Relaxed structures from a DFT study of the aqueous cleavage of the Ga-O bond of Ga(OH)2(H2O)-OSi(OH)3 (a cluster model of a silicate of Ga) by water; 3 further explicit waters, hydrolysis

They can include metastable forms and fragments. Learned potentials proposed many of the starting structures.

The reactants' complex (1 Ga, 15 H, 11 O and 1 Si atoms, singlet), relaxed in B3LYP-D4 in a continuum of water:
28
pbc="F F F"
O 1.918 0.929 0.979
Si 0.572 0.709 1.89
O 0.547 1.98 2.941
O 0.746 -0.645 2.8
O -0.763 0.669 0.991
Ga -1.407 -0.192 -0.488
O -2.122 -1.813 0.02
O -2.425 1.024 -1.422
O 0.128 -0.606 -1.624
O -0.813 3.159 -1.846
O -0.158 -2.876 1.495
O 1.42 1.694 -1.617
O 1.616 -2.438 -0.519
H 1.797 1.264 0.06
H -0.131 1.974 3.633
H 0.437 -1.492 2.395
H -2.434 -2.343 -0.729
H -2.823 0.654 -2.224
H 0.733 -1.319 -1.226
H 0.694 0.214 -1.749
H -1.466 2.421 -1.71
H -0.963 3.77 -1.109
H -0.97 -2.602 0.983
H -0.365 -3.718 1.927
H 2.099 1.968 -2.252
H 0.658 2.331 -1.714
H 1.066 -2.695 0.263
H 2.41 -2.023 -0.146

The products' complex (1 Ga, 15 H, 11 O and 1 Si atoms, singlet), relaxed in B3LYP-D4 in a continuum of water:
28
pbc="F F F"
O 3.488 -1.885 -0.607
Si 2.056 -1.122 -0.379
O 1 -2.147 0.35
O 1.582 -0.775 -1.903
O 2.284 0.211 0.532
Ga -1.298 0.406 1.548
O 0.126 1.591 1.341
O -2.694 1.211 2.413
O -0.707 -1.255 2.131
O -1.793 -0.036 -0.27
O -1.426 -2.554 -0.884
O 0.367 3.255 -0.757
O -0.377 1.112 -2.148
H 3.874 -2.362 0.142
H 0.43 -1.819 1.112
H 0.886 -0.087 -2.035
H 0.335 2.05 2.17
H -3.372 0.571 2.676
H 1.5 0.74 0.848
H -0.417 -1.237 3.056
H -1.299 0.454 -1.001
H -1.716 -1.018 -0.506
H -0.489 -2.582 -0.58
H -1.392 -2.683 -1.844
H -0.3 3.956 -0.708
H 0.249 2.721 0.074
H -0.794 1.29 -3.005
H -0.104 1.994 -1.767
